Relaxed structures: Pm-3m SrTl(110) on F-43m GaAs(110)

1 cell of SrTl(110) on 1 of GaAs(110), with [001] along [1-10]; the film is strained by −0.9% and −0.9% in the plane and +0.6% along its normal. The learned potential PET-MAD placed the film on the substrate, for up to three pairs of terminations. DFT then relaxed up to 6 Å on each side of the interface, with the rest of the substrate held and the rest of the film rigid, and the same atoms of each slab alone.

The interface (12 As, 12 Ga, 5 Sr and 5 Tl atoms), relaxed in r2SCAN+rVV10:
34
Lattice="3.9949 0 0 0 5.6497 0 0 0 50.4" pbc="T T F"
As 3.987 1.229 7.183
Ga 1.99 2.421 7.852
Ga 3.994 0.015 9.336
As 1.995 4.246 9.436
As 3.994 1.387 11.402
Ga 1.997 2.811 11.433
Ga 0 0 13.415
As 1.998 4.237 13.415
As 0 1.412 15.413
Ga 1.998 2.825 15.413
Ga 0 0 17.41
As 1.998 4.237 17.41
As 0 1.412 19.408
Ga 1.998 2.825 19.408
Ga 0 0 21.405
As 1.998 4.237 21.405
As 0 1.412 23.403
Ga 1.998 2.825 23.403
As 1.998 4.237 25.38
Ga 0 5.641 25.41
As 0.001 1.41 27.421
Ga 1.998 2.817 27.352
As 1.998 4.164 29.369
Ga 0.001 0.052 29.479
Sr 0.001 3.035 31.473
Tl 1.999 0.312 31.938
Tl 2 3.232 34.396
Sr 0.002 0.411 34.672
Tl 2 0.439 37.473
Sr 0.002 3.264 37.473
Sr 0.001 0.438 40.282
Tl 2.004 3.265 40.489
Tl 1.999 0.46 43.074
Sr 0.003 3.278 43.323

The strained slab of Pm-3m SrTl(110) alone (5 Sr and 5 Tl atoms), relaxed in r2SCAN+rVV10:
10
Lattice="3.9949 0 0 0 5.6497 0 0 0 25.6" pbc="T T F"
Sr 0.002 3.124 6.954
Tl 2.003 0.306 7.18
Tl 2.002 3.065 9.8
Sr 0.009 0.248 9.986
Tl 2.001 0.267 12.796
Sr 0.004 3.092 12.796
Sr 0.002 0.266 15.605
Tl 2.005 3.093 15.812
Tl 2.001 0.288 18.397
Sr 0.004 3.106 18.646
